Relaxed structures from a DFT study of In at the coincidence interface of Cu(111) with Si-terminated 3C-SiC(111)

They can include metastable forms and reference structures, such as a clean host or a free molecule. Learned potentials proposed many of the starting structures, and made any amorphous part.

A periodic cell (C36Cu90InSi36), relaxed in r2SCAN with the first 31 atoms held:
163
Lattice="8.8487 2.1895 0 -6.3205 6.5684 0 0 0 24.6907" pbc="T T T"
Si -6.311 6.565 21.035
Si -2.102 2.193 21.056
Si 0.854 2.906 21.062
Si 3.801 3.646 21.059
Si -4.214 4.379 21.062
Si -1.255 5.106 21.078
Si 1.691 5.828 21.056
Si -3.354 7.295 21.056
Si -0.404 8.031 21.062
C 4.23 1.941 21.624
C 2.111 4.128 21.624
C 5.064 4.869 21.624
C 1.278 1.195 21.674
C 7.186 2.686 21.674
C -0.829 3.401 21.689
C -2.945 5.589 21.689
C 0.008 6.327 21.689
C 2.941 7.057 21.674
Cu 1.317 2.078 23.549
Cu -1.25 2.238 23.498
Cu 6.401 2.279 23.549
Cu -0.014 4.308 23.487
Cu -2.566 4.429 23.487
Cu -3.741 6.535 23.498
Cu 1.226 6.544 23.498
Cu -6.311 6.565 23.499
Cu -1.185 6.579 23.487
Cu 3.686 6.581 23.549
Cu 3.895 2.175 23.578
Cu 2.481 4.3 23.578
Cu 5.029 4.463 23.578
Cu -0.004 1.443 0.894
Cu 2.56 1.449 0.9
Cu 5.104 1.447 0.896
Cu -1.274 3.642 0.868
Cu 1.26 3.61 0.894
Cu 3.807 3.638 0.911
Cu 6.325 3.654 0.903
Cu -5.04 5.845 0.894
Cu -2.5 5.846 0.867
Cu 0.022 5.806 0.87
Cu 2.533 5.811 0.902
Cu 5.055 5.857 0.894
Cu 1.291 8.005 0.897
Cu 1.284 0.712 2.949
Cu -2.51 2.909 2.945
Cu 0.01 2.899 2.944
Cu -3.769 5.098 2.942
Cu -1.245 5.093 2.932
Cu 1.283 5.083 2.947
Cu -2.498 7.279 2.944
Cu 2.549 2.896 2.953
Cu 5.084 2.898 2.958
Cu 7.606 2.9 2.957
Cu 3.814 5.092 2.956
Cu 0.03 7.272 2.951
Cu 2.552 7.278 2.956
Cu -1.236 2.169 5.009
Cu 1.288 2.16 4.995
Cu 3.827 2.161 4.996
Cu 6.355 2.162 5.014
Cu 2.556 4.346 4.997
Cu -2.498 4.357 5.005
Cu 0.017 4.359 4.998
Cu 5.095 4.357 4.996
Cu -6.291 6.538 5.008
Cu -3.76 6.532 4.991
Cu -1.235 6.545 5.011
Cu 1.292 6.533 5.013
Cu 3.821 6.535 5.006
Cu 2.573 1.391 7.017
Cu 1.267 3.618 7.028
Cu 3.86 3.631 7.029
Cu -5.019 5.788 7.049
Cu 0.034 1.419 7.052
Cu 5.102 1.434 7.077
Cu -1.239 3.62 7.078
Cu 6.365 3.625 7.064
Cu -2.486 5.8 7.073
Cu 0.024 5.805 7.078
Cu 2.558 5.787 7.063
Cu 5.094 5.811 7.066
Cu 1.303 7.985 7.057
Cu 1.274 0.63 9.101
Cu -0.042 2.847 9.144
Cu -2.519 2.894 9.147
Cu 7.62 2.86 9.103
Cu -3.737 5.089 9.134
Cu 1.265 5.089 9.144
Cu 0.068 7.244 9.137
Cu 2.573 7.241 9.101
In 2.592 2.865 9.234
Cu 5.179 2.887 9.163
Cu -1.219 5.044 9.173
Cu 3.86 5.13 9.155
Cu -2.407 7.202 9.151
Cu 2.54 8.696 11.129
Cu -1.333 2.095 11.189
Cu 6.348 2.057 11.213
Cu 1.364 6.479 11.187
Cu -3.748 6.592 11.19
Cu 3.891 6.563 11.207
Cu 1.182 2.114 11.313
Cu 0.016 4.289 11.28
Cu 5.069 4.315 11.338
Cu -2.495 4.35 11.27
Cu -1.186 6.471 11.27
Cu 3.865 2.104 11.492
Cu 2.559 4.363 11.46
Si -1.261 5.113 13.436
Si 0.002 0.008 13.454
Si 2.935 0.74 13.466
Si -2.101 2.185 13.453
Si 0.835 2.951 13.482
Si 3.805 3.66 13.5
Si -4.187 4.385 13.456
Si 1.707 5.85 13.464
Si -0.426 8.013 13.462
C 1.257 1.232 14.121
C 4.215 1.945 14.128
C 7.161 2.67 14.111
C -0.851 3.415 14.125
C 2.114 4.148 14.138
C 5.072 4.873 14.128
C -2.939 5.609 14.118
C 0.01 6.319 14.116
C 2.97 7.065 14.113
Si 1.265 1.224 16.012
Si 4.217 1.948 16.025
Si 7.166 2.674 16.005
Si -0.842 3.411 16.016
Si 2.115 4.143 16.03
Si 5.067 4.869 16.023
Si -2.942 5.602 16.012
Si 0.008 6.324 16.012
Si 2.962 7.06 16.006
C -0.421 1.705 16.633
C 2.532 2.436 16.644
C 5.485 3.164 16.64
C -2.523 3.901 16.646
C 0.426 4.623 16.646
C 3.38 5.359 16.643
C -4.627 6.089 16.634
C -1.675 6.814 16.643
C 1.274 7.542 16.63
Si -0.416 1.704 18.525
Si 2.536 2.432 18.537
Si 5.486 3.164 18.535
Si -2.523 3.897 18.541
Si 0.427 4.62 18.541
Si 3.378 5.354 18.536
Si -4.627 6.083 18.525
Si -1.674 6.812 18.54
Si 1.272 7.541 18.523
C 3.8 3.649 19.148
C -6.313 6.568 19.144
C -2.095 2.192 19.154
C 0.847 2.912 19.157
C -4.211 4.386 19.158
C -1.256 5.109 19.173
C 1.689 5.842 19.154
C -3.363 7.292 19.154
C -0.405 8.029 19.156

A periodic cell (C36Cu90InSi36), relaxed in r2SCAN with the first 31 atoms held:
163
Lattice="8.8487 2.1895 0 -6.3205 6.5684 0 0 0 24.6907" pbc="T T T"
Si -6.311 6.565 21.035
Si -2.102 2.193 21.056
Si 0.854 2.906 21.062
Si 3.801 3.646 21.059
Si -4.214 4.379 21.062
Si -1.255 5.106 21.078
Si 1.691 5.828 21.056
Si -3.354 7.295 21.056
Si -0.404 8.031 21.062
C 4.23 1.941 21.624
C 2.111 4.128 21.624
C 5.064 4.869 21.624
C 1.278 1.195 21.674
C 7.186 2.686 21.674
C -0.829 3.401 21.689
C -2.945 5.589 21.689
C 0.008 6.327 21.689
C 2.941 7.057 21.674
Cu 1.317 2.078 23.549
Cu -1.25 2.238 23.498
Cu 6.401 2.279 23.549
Cu -0.014 4.308 23.487
Cu -2.566 4.429 23.487
Cu -3.741 6.535 23.498
Cu 1.226 6.544 23.498
Cu -6.311 6.565 23.499
Cu -1.185 6.579 23.487
Cu 3.686 6.581 23.549
Cu 3.895 2.175 23.578
Cu 2.481 4.3 23.578
Cu 5.029 4.463 23.578
Cu -0.011 1.454 0.89
Cu 2.553 1.46 0.899
Cu 5.097 1.457 0.894
Cu 1.252 3.622 0.892
Cu 3.799 3.65 0.91
Cu -1.283 3.652 0.864
Cu 6.317 3.664 0.899
Cu 0.014 5.815 0.867
Cu 2.525 5.823 0.902
Cu -5.048 5.856 0.893
Cu -2.508 5.857 0.866
Cu 5.046 5.868 0.894
Cu 1.284 8.015 0.894
Cu 1.27 0.735 2.947
Cu -2.528 2.927 2.942
Cu -0.005 2.92 2.938
Cu 7.593 2.92 2.948
Cu -3.787 5.121 2.943
Cu -1.262 5.109 2.927
Cu 1.266 5.104 2.946
Cu -2.512 7.3 2.939
Cu 0.018 7.29 2.944
Cu 2.533 2.92 2.951
Cu 5.07 2.92 2.952
Cu 3.798 5.116 2.958
Cu 2.537 7.3 2.957
Cu 0.009 0.004 5.004
Cu -1.259 2.199 4.996
Cu 1.264 2.196 4.99
Cu 3.805 2.193 4.986
Cu 6.337 2.189 4.995
Cu -2.53 4.38 4.997
Cu -0.006 4.385 4.996
Cu 2.53 4.38 4.997
Cu 5.062 4.385 4.997
Cu -3.784 6.572 4.991
Cu -1.256 6.566 4.994
Cu 1.271 6.562 5.013
Cu 3.797 6.571 5.013
Cu 0.009 1.468 7.045
Cu 2.54 1.467 7.021
Cu 5.079 1.466 7.031
Cu 1.247 3.66 7.037
Cu 3.799 3.658 7.04
Cu 6.338 3.666 7.036
Cu -2.524 5.831 7.046
Cu -1.276 3.66 7.062
Cu -5.045 5.846 7.054
Cu -0.001 5.84 7.075
Cu 2.53 5.828 7.075
Cu 5.048 5.838 7.078
Cu 1.28 8.028 7.053
Cu 2.487 2.949 9.039
Cu -2.499 7.278 9.044
Cu 1.28 0.755 9.094
Cu -2.553 2.941 9.14
Cu -0.042 2.928 9.099
Cu 7.595 2.923 9.09
Cu 5.105 2.95 9.053
Cu -3.788 5.129 9.127
Cu -1.266 5.111 9.15
Cu 1.257 5.097 9.147
Cu 0.03 7.296 9.119
Cu 2.553 7.296 9.1
Cu 3.787 5.1 9.169
Cu 0.014 0.017 11.113
Cu 6.38 2.133 11.21
Cu -1.34 2.168 11.169
In 3.774 2.22 11.192
Cu 1.129 2.267 11.162
Cu -1.187 6.523 11.248
Cu -3.814 6.589 11.207
Cu 1.336 6.57 11.182
Cu 3.859 6.61 11.207
Cu -2.511 4.428 11.26
Cu -0.028 4.383 11.257
Cu 2.497 4.479 11.362
Cu 5.091 4.46 11.393
Si 0.844 2.929 13.445
Si -1.247 5.103 13.431
Si 1.711 5.842 13.45
Si -6.308 6.561 13.441
Si -4.178 4.376 13.453
Si 6.758 4.359 13.45
Si -3.381 7.273 13.507
Si -0.403 7.999 13.465
Si 3.807 3.672 13.561
C 1.263 1.221 14.116
C 4.224 1.935 14.125
C 7.175 2.66 14.114
C -0.838 3.401 14.113
C 2.109 4.137 14.133
C 5.086 4.87 14.141
C -2.924 5.584 14.133
C 0.02 6.307 14.121
C 2.977 7.052 14.108
Si 1.271 1.216 16.01
Si 4.226 1.938 16.026
Si 7.175 2.666 16.007
Si -0.833 3.401 16.009
Si 2.116 4.133 16.029
Si 5.075 4.863 16.036
Si -2.933 5.589 16.023
Si 0.016 6.315 16.013
Si 2.968 7.051 16.004
C -0.414 1.697 16.633
C 2.538 2.427 16.641
C 5.493 3.155 16.642
C 0.429 4.614 16.646
C 3.384 5.35 16.641
C -4.621 6.081 16.632
C -1.668 6.805 16.645
C 1.28 7.534 16.63
C -2.513 3.89 16.651
Si -0.412 1.699 18.525
Si 2.54 2.427 18.536
Si 5.49 3.159 18.537
Si -2.518 3.891 18.545
Si 0.43 4.614 18.542
Si 3.38 5.349 18.537
Si -4.623 6.078 18.525
Si -1.67 6.808 18.542
Si 1.276 7.536 18.524
C 3.803 3.645 19.148
C -6.31 6.564 19.144
C -2.091 2.187 19.155
C 0.851 2.907 19.157
C -4.208 4.381 19.157
C -1.253 5.105 19.174
C 1.691 5.837 19.154
C -3.36 7.288 19.154
C -0.402 8.025 19.157

A periodic cell (C36Cu90InSi36), relaxed in r2SCAN with the first 31 atoms held:
163
Lattice="8.8487 2.1895 0 -6.3205 6.5684 0 0 0 24.6907" pbc="T T T"
Si -6.311 6.565 21.035
Si -2.102 2.193 21.056
Si 0.854 2.906 21.062
Si 3.801 3.646 21.059
Si -4.214 4.379 21.062
Si -1.255 5.106 21.078
Si 1.691 5.828 21.056
Si -3.354 7.295 21.056
Si -0.404 8.031 21.062
C 4.23 1.941 21.624
C 2.111 4.128 21.624
C 5.064 4.869 21.624
C 1.278 1.195 21.674
C 7.186 2.686 21.674
C -0.829 3.401 21.689
C -2.945 5.589 21.689
C 0.008 6.327 21.689
C 2.941 7.057 21.674
Cu 1.317 2.078 23.549
Cu -1.25 2.238 23.498
Cu 6.401 2.279 23.549
Cu -0.014 4.308 23.487
Cu -2.566 4.429 23.487
Cu -3.741 6.535 23.498
Cu 1.226 6.544 23.498
Cu -6.311 6.565 23.499
Cu -1.185 6.579 23.487
Cu 3.686 6.581 23.549
Cu 3.895 2.175 23.578
Cu 2.481 4.3 23.578
Cu 5.029 4.463 23.578
Cu -0.002 1.454 0.891
Cu 2.564 1.461 0.901
Cu 5.107 1.46 0.896
Cu 1.263 3.619 0.894
Cu 3.81 3.649 0.914
Cu -1.272 3.653 0.868
Cu 6.327 3.666 0.903
Cu 0.026 5.816 0.867
Cu 2.538 5.821 0.899
Cu -5.035 5.858 0.889
Cu -2.495 5.859 0.866
Cu 5.058 5.869 0.894
Cu 1.294 8.016 0.892
Cu 1.29 0.735 2.945
Cu -2.51 2.93 2.947
Cu 0.014 2.916 2.942
Cu -3.76 5.127 2.939
Cu -1.236 5.113 2.929
Cu 1.292 5.1 2.94
Cu -2.489 7.305 2.945
Cu 0.04 7.295 2.945
Cu 2.562 7.3 2.943
Cu 2.556 2.916 2.96
Cu 5.089 2.921 2.966
Cu 7.609 2.919 2.95
Cu 3.822 5.115 2.959
Cu -1.24 2.193 4.997
Cu 1.294 2.187 4.996
Cu 3.835 2.195 5.017
Cu 6.361 2.19 5.016
Cu -2.491 4.393 4.995
Cu 0.036 4.379 4.989
Cu 2.569 4.373 4.999
Cu 5.09 4.386 5.017
Cu -6.285 6.565 4.992
Cu -3.751 6.585 4.995
Cu -1.22 6.578 4.997
Cu 1.311 6.561 4.988
Cu 3.84 6.578 4.995
Cu 0.033 1.445 7.026
Cu 1.314 3.638 7.041
Cu -1.225 3.656 7.041
Cu 0.054 5.84 7.035
Cu 2.599 5.836 7.03
Cu -5 5.853 7.039
Cu -2.482 5.868 7.044
Cu 1.316 8.011 7.044
Cu 2.579 1.478 7.067
Cu 5.114 1.473 7.086
Cu 3.842 3.654 7.091
Cu 6.359 3.66 7.074
Cu 5.11 5.857 7.069
Cu 0.035 2.864 9.05
Cu 1.372 5.112 9.043
Cu 1.319 0.747 9.091
Cu -2.485 2.944 9.143
Cu 7.621 2.886 9.082
Cu -1.242 5.143 9.062
Cu 3.875 5.123 9.139
Cu -3.725 5.155 9.112
Cu -2.457 7.338 9.139
Cu 0.078 7.275 9.132
Cu 2.618 7.297 9.078
Cu 2.588 2.928 9.167
Cu 5.116 2.936 9.176
Cu -6.257 6.566 11.109
Cu -1.29 2.08 11.159
Cu 6.369 2.105 11.208
In 0.069 4.373 11.184
Cu -3.734 6.649 11.173
Cu 1.451 6.577 11.177
Cu 3.933 6.618 11.182
Cu 1.303 2.161 11.251
Cu 3.834 2.221 11.349
Cu -2.519 4.429 11.265
Cu 2.72 4.425 11.287
Cu 5.156 4.369 11.344
Cu -1.246 6.628 11.262
Si 2.94 0.736 13.449
Si -4.189 4.375 13.448
Si 6.747 4.357 13.44
Si -0.433 8.003 13.448
Si 2.527 8.747 13.439
Si 0.847 2.909 13.524
Si 3.796 3.651 13.466
Si -1.286 5.116 13.518
Si 1.707 5.847 13.468
C 1.258 1.204 14.128
C 4.21 1.942 14.114
C 7.161 2.656 14.104
C -0.852 3.399 14.13
C 2.111 4.138 14.13
C 5.068 4.861 14.114
C -2.959 5.607 14.137
C 0.008 6.314 14.127
C 2.971 7.054 14.115
Si 1.265 1.211 16.019
Si 4.215 1.943 16.015
Si 7.164 2.665 16
Si -0.845 3.399 16.023
Si 2.114 4.135 16.025
Si 5.063 4.859 16.014
Si -2.949 5.598 16.027
Si 0.008 6.32 16.02
Si 2.961 7.052 16.008
C -0.423 1.694 16.634
C 2.53 2.428 16.64
C 5.484 3.156 16.635
C -2.527 3.892 16.646
C 0.423 4.615 16.646
C 3.379 5.35 16.64
C -4.633 6.08 16.644
C -1.678 6.81 16.644
C 1.273 7.536 16.633
Si -0.417 1.698 18.526
Si 2.535 2.427 18.536
Si 5.485 3.16 18.532
Si -2.525 3.891 18.542
Si 0.426 4.615 18.541
Si 3.377 5.349 18.535
Si -4.629 6.078 18.531
Si -1.675 6.81 18.541
Si 1.271 7.537 18.525
C 3.799 3.645 19.147
C -6.315 6.565 19.147
C -2.096 2.188 19.154
C 0.846 2.907 19.156
C -4.212 4.381 19.159
C -1.258 5.105 19.171
C 1.688 5.838 19.154
C -3.365 7.289 19.155
C -0.406 8.026 19.156

A periodic cell (C36Cu90InSi36), relaxed in r2SCAN with the first 31 atoms held:
163
Lattice="8.8487 2.1895 0 -6.3205 6.5684 0 0 0 24.6907" pbc="T T T"
Si -6.311 6.565 21.035
Si -2.102 2.193 21.056
Si 0.854 2.906 21.062
Si 3.801 3.646 21.059
Si -4.214 4.379 21.062
Si -1.255 5.106 21.078
Si 1.691 5.828 21.056
Si -3.354 7.295 21.056
Si -0.404 8.031 21.062
C 4.23 1.941 21.624
C 2.111 4.128 21.624
C 5.064 4.869 21.624
C 1.278 1.195 21.674
C 7.186 2.686 21.674
C -0.829 3.401 21.689
C -2.945 5.589 21.689
C 0.008 6.327 21.689
C 2.941 7.057 21.674
Cu 1.317 2.078 23.549
Cu -1.25 2.238 23.498
Cu 6.401 2.279 23.549
Cu -0.014 4.308 23.487
Cu -2.566 4.429 23.487
Cu -3.741 6.535 23.498
Cu 1.226 6.544 23.498
Cu -6.311 6.565 23.499
Cu -1.185 6.579 23.487
Cu 3.686 6.581 23.549
Cu 3.895 2.175 23.578
Cu 2.481 4.3 23.578
Cu 5.029 4.463 23.578
Cu -0.007 1.453 0.891
Cu 2.559 1.461 0.903
Cu 5.102 1.458 0.897
Cu 1.258 3.618 0.896
Cu 3.803 3.648 0.917
Cu -1.279 3.65 0.867
Cu 6.32 3.663 0.903
Cu 0.021 5.813 0.867
Cu 2.532 5.82 0.902
Cu -5.04 5.857 0.89
Cu -2.502 5.858 0.867
Cu 5.05 5.868 0.896
Cu 1.289 8.013 0.891
Cu 1.279 0.737 2.947
Cu -2.523 2.925 2.946
Cu 0.002 2.913 2.943
Cu 7.597 2.913 2.947
Cu -3.773 5.125 2.942
Cu -1.247 5.108 2.928
Cu 1.282 5.097 2.946
Cu -2.499 7.303 2.945
Cu 0.03 7.288 2.942
Cu 2.554 7.299 2.946
Cu 2.543 2.916 2.968
Cu 5.077 2.917 2.968
Cu 3.808 5.113 2.968
Cu -1.258 2.178 4.991
Cu 1.275 2.194 5.009
Cu 3.817 2.192 5.021
Cu 6.344 2.178 5.01
Cu -2.51 4.383 4.994
Cu 0.021 4.374 4.994
Cu 2.552 4.372 5.021
Cu 5.073 4.379 5.022
Cu -6.298 6.569 4.995
Cu -3.773 6.587 4.99
Cu -1.235 6.57 4.993
Cu 1.306 6.561 4.99
Cu 3.823 6.574 5.008
Cu 0.016 1.451 7.043
Cu -1.246 3.611 7.021
Cu -5.031 5.85 7.042
Cu -2.53 5.866 7.02
Cu 0.065 5.851 7.019
Cu 1.302 8.023 7.042
Cu 2.55 1.478 7.069
Cu 5.087 1.462 7.082
Cu 1.289 3.644 7.082
Cu 3.818 3.648 7.104
Cu 6.332 3.637 7.069
Cu 2.573 5.831 7.067
Cu 5.08 5.84 7.082
Cu 1.294 0.734 9.096
Cu 0.049 2.846 9.139
Cu 7.608 2.917 9.097
Cu -3.833 5.128 9.136
Cu 2.563 7.293 9.095
Cu 0.082 7.351 9.138
Cu -2.558 2.866 9.159
Cu 2.565 2.922 9.18
Cu 5.078 2.924 9.181
In -1.233 5.109 9.204
Cu 1.371 5.082 9.157
Cu 3.823 5.1 9.179
Cu -2.514 7.377 9.157
Cu -6.294 6.568 11.111
Cu 6.351 2.145 11.225
Cu -1.297 2.158 11.193
Cu 1.251 2.21 11.223
Cu 1.352 6.53 11.188
Cu -3.762 6.641 11.187
Cu 3.86 6.594 11.217
Cu 3.81 2.205 11.362
Cu 0.049 4.34 11.383
Cu -2.542 4.386 11.38
Cu 2.576 4.381 11.356
Cu 5.08 4.366 11.364
Cu -1.211 6.605 11.38
Si -6.312 6.565 13.44
Si 2.95 0.733 13.457
Si 0.84 2.941 13.466
Si 3.801 3.646 13.482
Si -4.177 4.373 13.465
Si 6.75 4.365 13.457
Si -1.255 5.105 13.466
Si 1.703 5.838 13.456
Si -0.429 8.002 13.466
C 1.263 1.224 14.104
C 4.216 1.941 14.127
C 7.167 2.659 14.104
C -0.845 3.4 14.134
C 2.117 4.139 14.128
C 5.071 4.858 14.127
C -2.938 5.603 14.133
C 0.016 6.313 14.134
C 2.972 7.054 14.104
Si 1.268 1.218 16.002
Si 4.218 1.943 16.023
Si 7.169 2.666 16.003
Si -0.838 3.401 16.021
Si 2.117 4.136 16.023
Si 5.067 4.859 16.023
Si -2.94 5.597 16.021
Si 0.012 6.319 16.021
Si 2.965 7.053 16.002
C -0.417 1.696 16.632
C 2.533 2.429 16.64
C 5.489 3.156 16.64
C -2.522 3.892 16.647
C 0.429 4.616 16.648
C 3.381 5.353 16.64
C -4.628 6.084 16.632
C -1.673 6.809 16.647
C 1.278 7.536 16.632
Si -0.414 1.699 18.524
Si 2.536 2.428 18.535
Si 5.488 3.16 18.535
Si -2.522 3.892 18.542
Si 0.429 4.615 18.542
Si 3.379 5.35 18.535
Si -4.627 6.08 18.524
Si -1.673 6.809 18.542
Si 1.274 7.538 18.524
C 3.801 3.646 19.147
C -6.312 6.565 19.146
C -2.093 2.188 19.154
C 0.848 2.908 19.157
C -4.21 4.383 19.157
C -1.255 5.106 19.173
C 1.69 5.839 19.154
C -3.363 7.289 19.154
C -0.404 8.026 19.157

A periodic cell (C36Cu90InSi36), relaxed in r2SCAN with the first 31 atoms held:
163
Lattice="8.8487 2.1895 0 -6.3205 6.5684 0 0 0 24.6907" pbc="T T T"
Si -6.311 6.565 21.035
Si -2.102 2.193 21.056
Si 0.854 2.906 21.062
Si 3.801 3.646 21.059
Si -4.214 4.379 21.062
Si -1.255 5.106 21.078
Si 1.691 5.828 21.056
Si -3.354 7.295 21.056
Si -0.404 8.031 21.062
C 4.23 1.941 21.624
C 2.111 4.128 21.624
C 5.064 4.869 21.624
C 1.278 1.195 21.674
C 7.186 2.686 21.674
C -0.829 3.401 21.689
C -2.945 5.589 21.689
C 0.008 6.327 21.689
C 2.941 7.057 21.674
Cu 1.317 2.078 23.549
Cu -1.25 2.238 23.498
Cu 6.401 2.279 23.549
Cu -0.014 4.308 23.487
Cu -2.566 4.429 23.487
Cu -3.741 6.535 23.498
Cu 1.226 6.544 23.498
Cu -6.311 6.565 23.499
Cu -1.185 6.579 23.487
Cu 3.686 6.581 23.549
Cu 3.895 2.175 23.578
Cu 2.481 4.3 23.578
Cu 5.029 4.463 23.578
Cu 0.001 1.445 0.891
Cu 5.109 1.447 0.893
Cu 2.565 1.451 0.899
Cu -1.273 3.641 0.868
Cu 1.263 3.611 0.897
Cu 3.81 3.639 0.913
Cu 6.328 3.654 0.9
Cu -5.036 5.846 0.894
Cu -2.497 5.846 0.867
Cu 0.026 5.803 0.869
Cu 2.537 5.811 0.906
Cu 5.056 5.857 0.897
Cu 1.297 8.004 0.893
Cu 1.294 0.717 2.947
Cu -2.51 2.903 2.945
Cu 0.014 2.9 2.944
Cu 7.617 2.9 2.946
Cu -3.764 5.101 2.945
Cu -1.239 5.087 2.932
Cu -2.488 7.28 2.938
Cu 0.041 7.269 2.942
Cu 2.555 2.9 2.959
Cu 5.091 2.898 2.956
Cu 1.288 5.081 2.955
Cu 3.818 5.093 2.967
Cu 2.561 7.279 2.958
Cu -1.234 2.166 5.003
Cu 1.29 2.172 4.995
Cu 3.837 2.164 4.995
Cu 6.379 2.163 4.989
Cu -2.496 4.34 4.996
Cu 2.562 4.345 5.019
Cu 5.088 4.346 5.012
Cu 0.028 4.352 5.013
Cu -6.271 6.545 5.001
Cu -3.747 6.546 4.99
Cu -1.217 6.538 4.992
Cu 1.307 6.532 5.014
Cu 3.832 6.539 5.016
Cu 0.036 1.428 7.047
Cu 2.553 1.447 7.016
Cu 5.152 1.448 7.015
Cu -2.472 5.768 7.021
Cu 1.338 7.992 7.044
Cu -1.225 3.608 7.081
Cu 1.296 3.612 7.08
Cu 3.833 3.609 7.088
Cu 6.367 3.623 7.058
Cu -4.995 5.805 7.051
Cu 0.05 5.798 7.08
Cu 2.575 5.79 7.076
Cu 5.092 5.789 7.081
Cu 1.258 0.691 9.105
Cu 0.037 2.847 9.143
Cu 7.62 2.874 9.095
Cu -3.758 5.026 9.141
Cu 0.161 7.239 9.129
Cu 2.611 7.242 9.101
Cu -2.489 2.894 9.152
Cu 2.547 2.93 9.177
Cu 5.144 2.961 9.163
Cu -1.158 4.999 9.184
Cu 1.325 5.04 9.153
Cu 3.832 5.062 9.173
In -2.437 7.274 9.197
Cu 2.54 8.697 11.123
Cu -1.282 2.096 11.187
Cu 1.265 2.145 11.236
Cu 6.346 2.056 11.202
Cu 1.399 6.455 11.182
Cu 3.897 6.525 11.214
Cu -2.465 4.345 11.278
Cu 0.066 4.273 11.284
Cu 5.114 4.312 11.344
Cu -3.808 6.534 11.285
Cu 2.607 4.316 11.353
Cu -1.122 6.448 11.359
Cu 3.834 2.129 11.486
Si 0.003 0.006 13.45
Si -2.102 2.184 13.447
Si 2.932 0.743 13.486
Si 0.837 2.946 13.459
Si 3.798 3.659 13.491
Si -4.188 4.391 13.46
Si -1.264 5.115 13.455
Si 1.703 5.849 13.458
Si -0.432 8.011 13.462
C 1.25 1.236 14.123
C 4.213 1.949 14.133
C 7.159 2.669 14.105
C -0.849 3.412 14.118
C 2.111 4.147 14.125
C 5.069 4.873 14.119
C -2.941 5.609 14.134
C 0.011 6.32 14.126
C 2.966 7.064 14.113
Si 1.261 1.227 16.012
Si 4.215 1.949 16.027
Si 7.164 2.674 16.002
Si -0.842 3.409 16.013
Si 2.113 4.142 16.022
Si 5.064 4.868 16.019
Si -2.944 5.602 16.022
Si 0.007 6.325 16.017
Si 2.96 7.06 16.006
C -0.425 1.705 16.634
C 2.53 2.436 16.642
C 5.484 3.164 16.639
C -2.524 3.898 16.645
C 0.424 4.622 16.644
C 3.378 5.358 16.639
C -4.631 6.091 16.635
C -1.677 6.814 16.648
C 1.272 7.543 16.632
Si -0.418 1.703 18.525
Si 2.534 2.432 18.536
Si 5.485 3.164 18.535
Si -2.524 3.896 18.541
Si 0.426 4.619 18.54
Si 3.376 5.353 18.534
Si -4.629 6.084 18.526
Si -1.675 6.813 18.542
Si 1.271 7.541 18.524
C 3.799 3.649 19.148
C -6.314 6.569 19.145
C -2.096 2.192 19.155
C 0.846 2.911 19.157
C -4.212 4.386 19.157
C -1.257 5.109 19.173
C 1.688 5.842 19.153
C -3.365 7.293 19.155
C -0.406 8.03 19.157
